Relaxed surfaces of LaFe3B4O12 (R32)

Miller indices refer to the conventional cell with roughly a = 9.6 Å, c = 7.6 Å. A slab's termination, or an adsorbate's site, needn't be the most stable one. Unless it was free, the lattice is the bulk crystal's, which may come from another functional.

A (10-11) slab with H added as an adsorbate (B16Fe12HLa4O48, net moment 1 μB), relaxed in r2SCAN+U with the first 24 atoms held:
81
Lattice="7.5664 0 0 0 9.6427 0 0 0 26.144" pbc="T T F"
O 7.448 1.193 6.663
O 7.366 4.104 6.681
O 3.667 6.013 6.66
O 3.585 8.925 6.682
Fe 0.943 2.663 7.141
Fe 4.727 7.483 7.143
B 6.447 0.517 7.246
B 2.666 5.339 7.245
O 2.641 1.39 7.312
O 2.65 3.93 7.273
B 6.431 4.803 7.348
O 6.426 6.212 7.317
O 6.432 8.751 7.267
B 2.649 9.624 7.347
Fe 4.136 2.639 7.755
Fe 0.355 7.46 7.754
O 5.417 1.164 7.955
O 1.636 5.987 7.953
O 5.467 4.136 8.149
O 1.683 8.958 8.146
O 0.666 2.855 9.046
O 4.451 7.675 9.048
O 3.861 2.84 9.688
O 0.078 7.662 9.688
B 7.473 2.134 9.924
B 3.689 6.952 9.918
O 3.789 5.596 10.05
La 5.271 0.024 10.145
O 7.561 0.778 10.054
La 1.503 4.85 10.116
Fe 5.273 4.319 10.153
Fe 1.477 9.138 10.156
O 2.938 0.776 10.332
O 6.734 5.592 10.325
B 2.985 2.128 10.507
B 6.761 6.947 10.496
O 6.545 2.795 10.703
O 2.741 7.604 10.678
O 2.25 2.836 11.407
O 6.006 7.648 11.375
O 4.966 4.134 12.179
O 1.167 8.957 12.178
O 4.986 1.177 12.323
O 1.235 5.956 12.292
Fe 6.205 2.637 12.778
Fe 2.416 7.473 12.758
B 4.056 4.822 12.943
B 3.999 0.52 13.005
O 0.241 1.371 13.018
B 0.241 5.325 12.976
O 4.012 6.191 12.982
O 3.992 8.782 12.988
B 0.241 9.622 12.959
O 0.235 3.945 13.067
Fe 1.804 2.585 13.306
Fe 5.588 7.48 13.309
O 3.165 4.092 13.731
O 6.833 5.977 13.682
O 6.878 8.937 13.685
O 3.048 1.153 13.757
O 5.802 2.875 14.716
O 2.014 7.656 14.674
O 1.363 2.924 15.35
O 5.132 7.649 15.264
B 5.08 2.107 15.623
Fe 3.11 4.255 15.631
B 1.334 6.875 15.59
La 6.922 4.791 15.741
Fe 6.844 9.006 15.738
O 1.657 5.531 15.791
O 5.413 0.808 15.92
La 3.196 9.433 15.896
O 4.569 5.474 16.099
B 0.802 2.031 16.223
B 4.421 6.872 16.181
O 0.214 7.296 16.232
O 0.952 0.701 16.258
O 3.983 2.643 16.262
O 3.639 7.508 17.067
O 7.541 2.699 17.185
H 7.05 2.071 17.723

A (10-11) slab with H added as an adsorbate (B16Fe12HLa4O48, net moment 1 μB), relaxed in r2SCAN+U with the first 24 atoms held:
81
Lattice="7.5664 0 0 0 9.6427 0 0 0 26.144" pbc="T T F"
O 7.448 1.193 6.663
O 7.366 4.104 6.681
O 3.667 6.013 6.66
O 3.585 8.925 6.682
Fe 0.943 2.663 7.141
Fe 4.727 7.483 7.143
B 6.447 0.517 7.246
B 2.666 5.339 7.245
O 2.641 1.39 7.312
O 2.65 3.93 7.273
B 6.431 4.803 7.348
O 6.426 6.212 7.317
O 6.432 8.751 7.267
B 2.649 9.624 7.347
Fe 4.136 2.639 7.755
Fe 0.355 7.46 7.754
O 5.417 1.164 7.955
O 1.636 5.987 7.953
O 5.467 4.136 8.149
O 1.683 8.958 8.146
O 0.666 2.855 9.046
O 4.451 7.675 9.048
O 3.861 2.84 9.688
O 0.078 7.662 9.688
B 7.476 2.138 9.928
B 3.687 6.956 9.922
O 7.541 0.779 10.045
La 5.23 0.059 10.13
La 1.488 4.85 10.125
O 3.786 5.602 10.063
Fe 5.257 4.316 10.162
Fe 1.463 9.156 10.151
O 2.901 0.801 10.349
O 6.707 5.608 10.354
B 2.941 2.166 10.505
B 6.758 6.962 10.502
O 6.553 2.807 10.714
O 2.743 7.615 10.688
O 2.206 2.902 11.354
O 6.023 7.687 11.391
O 4.968 4.114 12.208
O 1.14 8.921 12.189
O 4.968 1.135 12.335
O 1.222 5.917 12.336
Fe 2.399 7.451 12.749
Fe 6.218 2.591 12.773
O 0.16 1.328 12.97
B 4.079 4.8 12.993
B 0.222 5.318 13.042
O 4.012 6.179 12.979
O 3.994 8.734 13.023
B 0.231 9.619 12.953
B 4.011 0.48 13.063
O 0.189 3.954 13.241
Fe 5.542 7.429 13.271
Fe 1.842 2.588 13.365
O 6.821 6.017 13.726
O 3.247 4.104 13.847
O 6.912 8.896 13.764
O 3.11 1.094 13.875
O 5.813 2.748 14.748
O 2.003 7.647 14.684
O 5.206 7.67 15.331
B 1.305 6.884 15.599
Fe 6.779 8.968 15.648
B 5.065 2.038 15.663
O 1.332 2.891 15.652
Fe 3.07 4.228 15.703
La 6.903 4.668 15.707
O 1.588 5.545 15.831
La 3.08 9.456 15.925
O 5.377 0.714 15.99
O 4.555 5.487 16.123
O 0.687 0.61 16.213
B 4.432 6.879 16.221
B 0.624 1.97 16.343
O 4.012 2.609 16.326
O 0.211 7.398 16.252
O 3.632 7.539 17.068
O 7.301 2.555 17.291
H 6.692 1.912 17.672

A (10-11) slab with H added as an adsorbate (B16Fe12HLa4O48, net moment 1 μB), relaxed in r2SCAN+U with the first 20 atoms held:
81
Lattice="7.5664 0 0 0 9.6427 0 0 0 26.144" pbc="T T F"
O 7.361 3.001 6.66
O 3.576 7.821 6.661
B 0.552 2.225 7.449
O 4.028 2.785 7.365
B 4.335 7.046 7.449
O 0.243 7.604 7.366
O 0.538 0.822 7.462
O 4.326 5.643 7.461
La 2.892 0.054 7.732
La 6.679 4.878 7.73
O 5.241 0.82 7.841
O 1.461 5.641 7.842
Fe 2.935 4.322 7.919
Fe 6.715 9.144 7.918
B 5.047 2.185 8.06
B 1.265 7.006 8.06
O 1.49 2.835 8.305
O 5.272 7.657 8.305
O 5.777 2.905 8.993
O 1.994 7.728 8.993
O 3.158 4.133 9.842
O 6.934 8.957 9.842
O 3.044 1.136 9.927
O 6.819 5.955 9.923
Fe 1.81 2.628 10.317
Fe 5.591 7.451 10.32
B 0.258 0.009 10.649
B 4.028 0.496 10.634
O 0.245 1.384 10.62
O 0.24 3.937 10.63
B 4.048 4.829 10.649
B 0.242 5.315 10.62
O 4.028 6.205 10.618
O 4.021 8.759 10.644
Fe 6.204 2.66 10.871
Fe 2.426 7.483 10.869
O 5.024 1.149 11.307
O 1.242 5.972 11.282
O 4.923 4.141 11.455
O 1.135 8.959 11.451
O 2.273 2.878 12.213
O 6.043 7.698 12.215
O 6.516 2.793 12.944
O 2.687 7.577 12.954
B 3.002 2.153 13.096
B 6.78 6.983 13.099
O 2.949 0.798 13.267
O 6.76 5.625 13.256
Fe 1.491 9.164 13.449
La 5.31 0.085 13.53
Fe 5.297 4.369 13.459
La 1.57 4.941 13.484
O 0.041 0.825 13.613
O 3.862 5.671 13.632
B 7.496 2.184 13.694
B 3.703 7.035 13.731
O 3.893 2.853 13.912
O 0.078 7.695 13.927
O 0.697 2.939 14.533
O 4.414 7.832 14.559
O 5.52 4.129 15.494
O 1.716 8.97 15.49
O 1.682 6.025 15.703
O 5.406 1.183 15.827
Fe 4.167 2.712 15.839
Fe 0.353 7.454 15.853
B 2.536 0.074 16.29
O 2.643 1.443 16.277
O 2.677 3.954 16.338
B 6.495 4.786 16.288
O 6.522 6.174 16.274
B 6.506 0.533 16.436
Fe 0.973 2.713 16.435
O 6.482 8.778 16.384
B 2.688 5.373 16.457
Fe 4.817 7.37 16.528
O 7.541 1.204 16.964
O 7.393 4.082 16.997
O 3.621 6.011 17.139
O 3.361 9.006 17.176
H 3.816 9.613 17.771

A (10-11) slab with H added as an adsorbate (B16Fe12HLa4O48, net moment 1 μB), relaxed in r2SCAN+U with the first 20 atoms held:
81
Lattice="7.5664 0 0 0 9.6427 0 0 0 26.144" pbc="T T F"
O 7.361 3.001 6.66
O 3.576 7.821 6.661
B 0.552 2.225 7.449
O 4.028 2.785 7.365
B 4.335 7.046 7.449
O 0.243 7.604 7.366
O 0.538 0.822 7.462
O 4.326 5.643 7.461
La 2.892 0.054 7.732
La 6.679 4.878 7.73
O 5.241 0.82 7.841
O 1.461 5.641 7.842
Fe 2.935 4.322 7.919
Fe 6.715 9.144 7.918
B 5.047 2.185 8.06
B 1.265 7.006 8.06
O 1.49 2.835 8.305
O 5.272 7.657 8.305
O 5.777 2.905 8.993
O 1.994 7.728 8.993
O 3.154 4.134 9.842
O 6.935 8.955 9.845
O 3.029 1.125 9.916
O 6.832 5.957 9.927
Fe 1.805 2.627 10.314
Fe 5.591 7.444 10.314
B 4.016 0.493 10.621
O 0.24 1.383 10.621
B 4.045 4.83 10.649
B 0.247 5.318 10.637
O 4.027 6.207 10.614
B 0.26 0.007 10.653
O 0.24 3.938 10.653
O 4.021 8.758 10.651
Fe 6.202 2.67 10.873
Fe 2.414 7.482 10.876
O 5.009 1.157 11.288
O 1.243 5.97 11.31
O 4.926 4.144 11.449
O 1.134 8.959 11.46
O 2.28 2.857 12.197
O 6.049 7.692 12.213
O 6.472 2.76 12.956
O 2.717 7.622 12.962
B 2.985 2.145 13.106
B 6.776 6.973 13.104
O 2.94 0.791 13.294
O 6.743 5.619 13.271
La 5.299 0.096 13.457
Fe 5.283 4.345 13.473
La 1.523 4.863 13.522
Fe 1.478 9.172 13.483
O 0.01 0.8 13.594
O 3.808 5.634 13.575
B 7.479 2.168 13.705
B 3.697 6.988 13.693
O 3.867 2.85 13.921
O 0.074 7.69 13.934
O 0.701 2.908 14.506
O 4.483 7.726 14.534
O 5.474 4.181 15.481
O 1.66 9.022 15.555
O 5.467 1.247 15.735
O 1.687 6.082 15.723
Fe 0.361 7.465 15.842
Fe 4.118 2.721 15.852
B 2.675 0.041 16.298
O 2.746 4.048 16.283
B 6.428 4.838 16.31
O 6.435 6.261 16.286
O 2.643 1.442 16.37
B 2.734 5.43 16.402
Fe 4.745 7.515 16.438
O 6.431 8.786 16.405
B 6.335 0.513 16.482
Fe 1.005 2.793 16.543
O 3.642 8.986 16.919
O 7.3 4.151 17.033
O 3.706 6.097 17.041
O 7.234 1.185 17.328
H 0.161 0.55 17.857

A (10-11) slab with H added as an adsorbate (B16Fe12HLa4O48, net moment 1 μB), relaxed in r2SCAN+U with the first 20 atoms held:
81
Lattice="7.5664 0 0 0 9.6427 0 0 0 26.144" pbc="T T F"
O 7.361 3.001 6.66
O 3.576 7.821 6.661
B 0.552 2.225 7.449
O 4.028 2.785 7.365
B 4.335 7.046 7.449
O 0.243 7.604 7.366
O 0.538 0.822 7.462
O 4.326 5.643 7.461
La 2.892 0.054 7.732
La 6.679 4.878 7.73
O 5.241 0.82 7.841
O 1.461 5.641 7.842
Fe 2.935 4.322 7.919
Fe 6.715 9.144 7.918
B 5.047 2.185 8.06
B 1.265 7.006 8.06
O 1.49 2.835 8.305
O 5.272 7.657 8.305
O 5.777 2.905 8.993
O 1.994 7.728 8.993
O 6.891 8.979 9.836
O 3.059 1.147 9.922
O 3.158 4.134 9.856
O 6.821 5.955 9.923
Fe 1.813 2.623 10.327
Fe 5.601 7.459 10.331
B 0.257 0.018 10.608
B 4.042 0.512 10.635
O 0.229 1.4 10.614
B 0.242 5.321 10.627
O 4.041 6.21 10.609
O 0.242 3.942 10.665
B 4.054 4.835 10.657
O 4.051 8.776 10.651
Fe 6.201 2.679 10.882
Fe 2.435 7.495 10.867
O 5.019 1.177 11.325
O 1.234 5.982 11.296
O 1.17 8.966 11.332
O 4.925 4.155 11.479
O 2.25 2.833 12.235
O 6.078 7.687 12.251
O 2.75 7.588 12.902
O 6.485 2.825 13.007
B 2.983 2.178 13.177
B 6.808 7.005 13.172
Fe 1.471 9.225 13.338
O 3 0.843 13.418
La 1.573 4.916 13.448
O 6.771 5.648 13.362
La 5.308 0.073 13.505
Fe 5.292 4.381 13.505
O 3.844 5.657 13.636
B 3.685 7.013 13.707
O 7.522 0.861 13.799
B 7.435 2.209 13.805
O 3.765 2.996 14.005
O 0.088 7.744 14.005
O 0.666 2.993 14.614
O 4.376 7.778 14.609
O 5.444 4.231 15.585
O 5.352 1.326 15.73
O 1.634 6.112 15.707
Fe 4.09 2.771 15.915
Fe 0.307 7.501 15.92
O 6.377 8.877 16.248
B 6.368 0.631 16.344
O 2.613 4.062 16.421
B 6.4 4.891 16.372
B 2.642 5.47 16.436
O 6.395 6.303 16.416
Fe 0.948 2.837 16.507
Fe 4.726 7.57 16.488
O 1.497 9.084 16.502
O 2.66 1.522 16.628
H 0.781 0.197 16.695
B 2.73 0.128 16.768
O 7.454 1.245 16.903
O 7.342 4.196 17.045
O 3.637 6.143 17.026
O 3.808 9.091 17.136

A (10-11) slab with H added as an adsorbate (B16Fe12HLa4O48, net moment 1 μB), relaxed in r2SCAN+U with the first 24 atoms held:
81
Lattice="7.5664 0 0 0 9.6427 0 0 0 26.144" pbc="T T F"
O 7.448 1.193 6.663
O 7.366 4.104 6.681
O 3.667 6.013 6.66
O 3.585 8.925 6.682
Fe 0.943 2.663 7.141
Fe 4.727 7.483 7.143
B 6.447 0.517 7.246
B 2.666 5.339 7.245
O 2.641 1.39 7.312
O 2.65 3.93 7.273
B 6.431 4.803 7.348
O 6.426 6.212 7.317
O 6.432 8.751 7.267
B 2.649 9.624 7.347
Fe 4.136 2.639 7.755
Fe 0.355 7.46 7.754
O 5.417 1.164 7.955
O 1.636 5.987 7.953
O 5.467 4.136 8.149
O 1.683 8.958 8.146
O 0.666 2.855 9.046
O 4.451 7.675 9.048
O 3.861 2.84 9.688
O 0.078 7.662 9.688
B 7.464 2.145 9.922
B 3.672 6.964 9.915
O 3.748 5.607 10.049
La 5.226 0.047 10.127
O 7.527 0.788 10.051
La 1.449 4.865 10.124
Fe 5.235 4.339 10.165
Fe 1.45 9.161 10.16
O 6.684 5.626 10.343
O 2.898 0.806 10.352
B 2.964 2.16 10.515
B 6.748 6.977 10.507
O 6.557 2.835 10.703
O 2.746 7.64 10.684
O 2.24 2.888 11.403
O 6.021 7.709 11.391
O 4.936 4.131 12.175
O 1.121 8.954 12.173
O 5.015 1.138 12.314
O 1.218 5.946 12.31
Fe 6.22 2.646 12.737
Fe 2.415 7.452 12.734
B 0.249 0.029 12.959
B 4.023 0.498 13.014
O 0.269 1.403 13.02
B 4.025 4.815 12.966
B 0.231 5.322 13.028
O 4.031 6.203 12.995
O 4.014 8.759 13.04
O 0.239 3.944 13.134
Fe 1.864 2.691 13.346
Fe 5.57 7.468 13.292
O 6.783 5.994 13.645
O 3.031 1.147 13.686
O 3.146 4.139 13.764
O 6.899 8.996 13.76
O 5.709 2.831 14.612
O 1.968 7.651 14.594
O 5.388 7.6 15.403
O 1.69 2.76 15.467
B 5.128 2.149 15.62
B 1.145 7.121 15.583
Fe 6.619 9.23 15.666
La 2.563 0.033 15.812
O 5.066 0.814 15.836
Fe 2.689 4.568 15.766
La 6.4 4.946 15.824
O 1.081 5.792 15.86
O 0.334 0.986 16.185
B 0.561 2.359 16.205
B 4.324 7.162 16.243
O 4.176 5.786 16.302
O 0.436 8.046 16.308
O 4.454 3.015 16.537
O 7.39 3.223 16.909
O 3.605 8.047 16.941
H 4.407 2.634 17.419

A (10-11) slab with H added as an adsorbate (B16Fe12HLa4O48, net moment 1 μB), relaxed in r2SCAN+U with the first 20 atoms held:
81
Lattice="7.5664 0 0 0 9.6427 0 0 0 26.144" pbc="T T F"
O 7.361 3.001 6.66
O 3.576 7.821 6.661
B 0.552 2.225 7.449
O 4.028 2.785 7.365
B 4.335 7.046 7.449
O 0.243 7.604 7.366
O 0.538 0.822 7.462
O 4.326 5.643 7.461
La 2.892 0.054 7.732
La 6.679 4.878 7.73
O 5.241 0.82 7.841
O 1.461 5.641 7.842
Fe 2.935 4.322 7.919
Fe 6.715 9.144 7.918
B 5.047 2.185 8.06
B 1.265 7.006 8.06
O 1.49 2.835 8.305
O 5.272 7.657 8.305
O 5.777 2.905 8.993
O 1.994 7.728 8.993
O 3.149 4.136 9.844
O 6.932 8.96 9.844
O 3.045 1.147 9.921
O 6.816 5.961 9.918
Fe 1.809 2.633 10.323
Fe 5.588 7.454 10.32
B 4.026 0.506 10.625
O 0.245 1.385 10.622
O 0.242 3.948 10.637
B 4.044 4.827 10.65
B 0.241 5.328 10.618
O 4.031 6.202 10.617
O 4.024 8.77 10.627
B 0.26 0.008 10.652
Fe 6.211 2.66 10.871
Fe 2.427 7.488 10.869
O 5.015 1.157 11.315
O 1.23 5.992 11.288
O 4.921 4.127 11.447
O 1.138 8.957 11.448
O 2.256 2.869 12.223
O 6.012 7.705 12.223
O 2.776 7.625 12.937
O 6.543 2.804 12.954
B 2.963 2.131 13.113
B 6.77 6.986 13.103
O 2.893 0.779 13.286
O 6.67 5.624 13.271
La 5.232 0.041 13.495
Fe 5.252 4.324 13.452
La 1.438 4.903 13.488
Fe 1.434 9.107 13.473
O 7.525 0.767 13.614
O 3.776 5.588 13.577
B 7.473 2.128 13.716
B 3.686 6.942 13.706
O 3.877 2.806 13.928
O 0.124 7.635 13.886
O 0.71 2.834 14.569
O 4.455 7.654 14.594
O 5.488 4.083 15.502
O 1.765 8.918 15.49
O 1.711 5.829 15.645
O 5.355 1.136 15.79
Fe 4.142 2.659 15.856
Fe 0.417 7.405 15.981
B 2.573 0.003 16.294
B 6.446 4.715 16.331
O 2.634 1.369 16.379
B 2.705 5.269 16.413
O 6.439 6.106 16.398
Fe 4.878 7.289 16.423
B 6.401 0.464 16.456
Fe 0.943 2.612 16.471
O 2.718 3.861 16.49
O 6.297 8.719 16.497
O 7.474 1.109 16.95
O 7.364 3.999 17.003
O 3.672 6.013 17.004
O 3.476 8.915 17.123
H 3.971 9.543 17.66

A (10-11) slab with H added as an adsorbate (B16Fe12HLa4O48, net moment 1 μB), relaxed in r2SCAN+U with the first 20 atoms held:
81
Lattice="7.5664 0 0 0 9.6427 0 0 0 26.144" pbc="T T F"
O 7.361 3.001 6.66
O 3.576 7.821 6.661
B 0.552 2.225 7.449
O 4.028 2.785 7.365
B 4.335 7.046 7.449
O 0.243 7.604 7.366
O 0.538 0.822 7.462
O 4.326 5.643 7.461
La 2.892 0.054 7.732
La 6.679 4.878 7.73
O 5.241 0.82 7.841
O 1.461 5.641 7.842
Fe 2.935 4.322 7.919
Fe 6.715 9.144 7.918
B 5.047 2.185 8.06
B 1.265 7.006 8.06
O 1.49 2.835 8.305
O 5.272 7.657 8.305
O 5.777 2.905 8.993
O 1.994 7.728 8.993
O 3.146 4.131 9.848
O 6.935 8.955 9.845
O 3.052 1.144 9.921
O 6.807 5.944 9.91
Fe 1.811 2.623 10.322
Fe 5.585 7.446 10.311
B 4.031 0.503 10.629
O 0.243 1.385 10.619
B 0.235 5.325 10.614
O 4.027 6.199 10.614
O 4.027 8.767 10.637
B 0.264 0.004 10.655
O 0.247 3.945 10.661
B 4.042 4.824 10.653
Fe 6.209 2.659 10.872
Fe 2.421 7.504 10.875
O 5.021 1.152 11.318
O 1.22 6.002 11.277
O 4.917 4.122 11.453
O 1.144 8.963 11.453
O 2.263 2.846 12.227
O 6.015 7.678 12.208
O 2.763 7.605 12.943
O 6.535 2.806 12.963
B 2.973 2.113 13.121
B 6.767 6.971 13.104
O 2.921 0.762 13.287
O 6.671 5.611 13.284
La 1.44 4.895 13.432
Fe 5.243 4.317 13.468
Fe 1.45 9.103 13.527
La 5.25 9.641 13.477
O 7.526 0.77 13.609
O 3.757 5.565 13.56
B 7.464 2.125 13.715
B 3.692 6.922 13.695
O 0.107 7.644 13.881
O 3.86 2.802 13.952
O 0.71 2.836 14.566
O 4.492 7.613 14.562
O 5.425 4.094 15.526
O 1.738 8.977 15.493
O 1.68 5.846 15.64
O 5.468 1.201 15.763
Fe 4.128 2.631 15.876
Fe 0.383 7.343 15.946
B 2.698 9.6 16.282
B 6.366 0.427 16.431
O 2.63 1.377 16.404
Fe 1.043 2.751 16.434
B 6.369 4.746 16.356
B 2.674 5.298 16.422
O 6.397 8.719 16.409
O 2.685 3.876 16.487
O 6.341 6.112 16.48
Fe 4.732 7.397 16.474
O 3.656 8.92 16.933
O 7.319 3.971 16.969
O 3.623 5.997 17.048
O 7.43 1.101 17.121
H 0.436 0.427 17.508

A (10-11) slab with H added as an adsorbate (B16Fe12HLa4O48, net moment 1 μB), relaxed in r2SCAN+U with the first 20 atoms held:
81
Lattice="7.5664 0 0 0 9.6427 0 0 0 26.144" pbc="T T F"
O 7.361 3.001 6.66
O 3.576 7.821 6.661
B 0.552 2.225 7.449
O 4.028 2.785 7.365
B 4.335 7.046 7.449
O 0.243 7.604 7.366
O 0.538 0.822 7.462
O 4.326 5.643 7.461
La 2.892 0.054 7.732
La 6.679 4.878 7.73
O 5.241 0.82 7.841
O 1.461 5.641 7.842
Fe 2.935 4.322 7.919
Fe 6.715 9.144 7.918
B 5.047 2.185 8.06
B 1.265 7.006 8.06
O 1.49 2.835 8.305
O 5.272 7.657 8.305
O 5.777 2.905 8.993
O 1.994 7.728 8.993
O 3.149 4.134 9.845
O 6.931 8.952 9.845
O 3.047 1.134 9.916
O 6.82 5.955 9.915
Fe 1.813 2.621 10.318
Fe 5.589 7.447 10.318
B 4.028 0.499 10.628
O 0.248 1.376 10.612
O 0.254 3.946 10.643
B 0.242 5.324 10.616
O 4.029 6.201 10.62
B 0.257 0.001 10.655
B 4.05 4.821 10.651
O 4.022 8.762 10.653
Fe 6.209 2.667 10.873
Fe 2.426 7.486 10.872
O 5.014 1.156 11.311
O 1.233 5.987 11.289
O 4.929 4.127 11.442
O 1.13 8.945 11.459
O 2.257 2.835 12.221
O 6.03 7.7 12.215
O 6.59 2.807 12.926
O 2.731 7.606 12.966
B 3.002 2.121 13.116
B 6.736 6.952 13.101
O 6.689 5.6 13.243
O 2.874 0.763 13.316
La 1.445 4.825 13.425
La 5.206 0.059 13.493
Fe 5.236 4.279 13.501
Fe 1.44 9.118 13.484
O 7.521 0.742 13.585
O 3.732 5.563 13.572
B 7.482 2.102 13.694
B 3.675 6.919 13.702
O 3.95 2.753 13.878
O 0.052 7.636 13.941
O 4.496 7.619 14.548
O 0.721 2.789 14.565
O 5.549 4.142 15.442
O 1.62 8.906 15.563
O 5.506 1.096 15.736
O 1.636 5.948 15.674
Fe 0.344 7.375 15.846
Fe 4.178 2.605 15.978
B 6.465 4.75 16.281
Fe 1.058 2.716 16.439
O 2.634 3.911 16.376
B 2.656 5.308 16.39
O 6.461 6.156 16.381
B 2.593 9.572 16.358
B 6.383 0.389 16.47
O 2.47 1.301 16.547
Fe 4.722 7.409 16.454
O 6.447 8.661 16.499
O 3.61 8.879 16.913
O 7.374 4.003 16.967
O 3.66 5.973 16.982
O 7.361 1.103 17.215
H 0.384 0.481 17.657

A (10-11) slab with H added as an adsorbate (B16Fe12HLa4O48, net moment 1 μB), relaxed in r2SCAN+U with the first 20 atoms held:
81
Lattice="7.5664 0 0 0 9.6427 0 0 0 26.144" pbc="T T F"
O 7.361 3.001 6.66
O 3.576 7.821 6.661
B 0.552 2.225 7.449
O 4.028 2.785 7.365
B 4.335 7.046 7.449
O 0.243 7.604 7.366
O 0.538 0.822 7.462
O 4.326 5.643 7.461
La 2.892 0.054 7.732
La 6.679 4.878 7.73
O 5.241 0.82 7.841
O 1.461 5.641 7.842
Fe 2.935 4.322 7.919
Fe 6.715 9.144 7.918
B 5.047 2.185 8.06
B 1.265 7.006 8.06
O 1.49 2.835 8.305
O 5.272 7.657 8.305
O 5.777 2.905 8.993
O 1.994 7.728 8.993
O 3.15 4.136 9.844
O 6.934 8.959 9.844
O 3.045 1.147 9.92
O 6.82 5.961 9.919
Fe 1.809 2.632 10.32
Fe 5.591 7.453 10.32
B 4.028 0.506 10.622
O 0.247 1.384 10.621
O 0.242 3.948 10.639
B 0.241 5.327 10.621
O 4.031 6.202 10.617
O 4.027 8.77 10.626
B 0.264 0.006 10.651
B 4.043 4.827 10.651
Fe 6.213 2.661 10.869
Fe 2.428 7.488 10.87
O 5.02 1.157 11.306
O 1.23 5.989 11.296
O 1.143 8.956 11.445
O 4.92 4.128 11.45
O 2.256 2.88 12.219
O 6.018 7.697 12.226
O 6.538 2.801 12.95
O 2.788 7.624 12.932
B 2.968 2.134 13.099
B 6.777 6.981 13.108
O 2.902 0.783 13.257
O 6.673 5.62 13.282
La 5.231 0.034 13.481
Fe 5.251 4.321 13.456
La 1.438 4.9 13.49
Fe 1.445 9.111 13.477
O 7.524 0.765 13.607
O 3.768 5.582 13.591
B 7.47 2.125 13.71
B 3.692 6.94 13.707
O 3.879 2.802 13.921
O 0.135 7.634 13.885
O 0.707 2.835 14.56
O 4.462 7.647 14.596
O 5.479 4.059 15.504
O 1.82 8.943 15.451
O 1.66 5.879 15.678
O 5.362 1.108 15.781
Fe 4.139 2.649 15.848
Fe 0.4 7.415 15.972
B 2.606 0.014 16.279
B 6.428 0.447 16.426
O 2.655 1.382 16.389
O 2.689 3.88 16.444
B 6.417 4.701 16.35
B 2.666 5.288 16.417
O 6.377 6.08 16.444
Fe 4.86 7.274 16.429
Fe 0.943 2.618 16.462
O 6.353 8.693 16.457
O 7.489 1.1 16.928
O 7.353 3.988 17.006
O 3.633 6.018 17.019
O 3.508 8.923 17.112
H 3.987 9.551 17.663

A (10-11) slab with H added as an adsorbate (B16Fe12HLa4O48, net moment 1 μB), relaxed in r2SCAN+U with the first 20 atoms held:
81
Lattice="7.5664 0 0 0 9.6427 0 0 0 26.144" pbc="T T F"
O 7.361 3.001 6.66
O 3.576 7.821 6.661
B 0.552 2.225 7.449
O 4.028 2.785 7.365
B 4.335 7.046 7.449
O 0.243 7.604 7.366
O 0.538 0.822 7.462
O 4.326 5.643 7.461
La 2.892 0.054 7.732
La 6.679 4.878 7.73
O 5.241 0.82 7.841
O 1.461 5.641 7.842
Fe 2.935 4.322 7.919
Fe 6.715 9.144 7.918
B 5.047 2.185 8.06
B 1.265 7.006 8.06
O 1.49 2.835 8.305
O 5.272 7.657 8.305
O 5.777 2.905 8.993
O 1.994 7.728 8.993
O 3.154 4.139 9.843
O 6.926 8.959 9.845
O 3.035 1.137 9.917
O 6.833 5.977 9.925
Fe 1.808 2.635 10.316
Fe 5.592 7.455 10.327
B 4.022 0.505 10.622
O 0.249 1.38 10.617
O 0.247 3.95 10.615
B 0.249 5.329 10.624
O 4.03 6.208 10.621
O 4.021 8.768 10.646
B 0.253 0.007 10.65
B 4.051 4.828 10.651
Fe 6.21 2.672 10.871
Fe 2.429 7.474 10.869
O 5.009 1.168 11.299
O 1.243 5.974 11.312
O 4.935 4.141 11.441
O 1.125 8.943 11.451
O 2.244 2.872 12.216
O 6.025 7.712 12.237
O 6.589 2.808 12.918
O 2.742 7.63 12.961
B 2.994 2.148 13.097
B 6.748 6.968 13.111
O 2.86 0.79 13.285
O 6.7 5.617 13.257
Fe 1.436 9.14 13.439
La 5.193 0.096 13.497
Fe 5.245 4.291 13.489
La 1.451 4.833 13.495
O 7.519 0.748 13.594
O 3.748 5.593 13.6
B 7.483 2.112 13.696
B 3.665 6.946 13.72
O 3.955 2.769 13.851
O 0.07 7.652 13.95
O 0.713 2.797 14.568
O 4.444 7.666 14.598
O 5.587 4.129 15.428
O 1.696 8.897 15.544
O 5.375 1.007 15.748
O 1.628 5.993 15.716
Fe 0.355 7.43 15.868
Fe 4.178 2.642 15.95
O 2.622 3.929 16.346
B 6.494 4.733 16.279
B 6.433 0.435 16.438
B 2.646 5.307 16.397
O 6.47 6.156 16.356
Fe 4.852 7.291 16.416
B 2.516 9.634 16.358
O 2.543 1.328 16.508
Fe 0.944 2.605 16.477
O 6.424 8.653 16.501
O 7.433 1.131 16.991
O 7.403 4.055 16.994
O 3.662 6.002 16.974
O 3.494 8.884 17.108
H 3.97 9.526 17.647
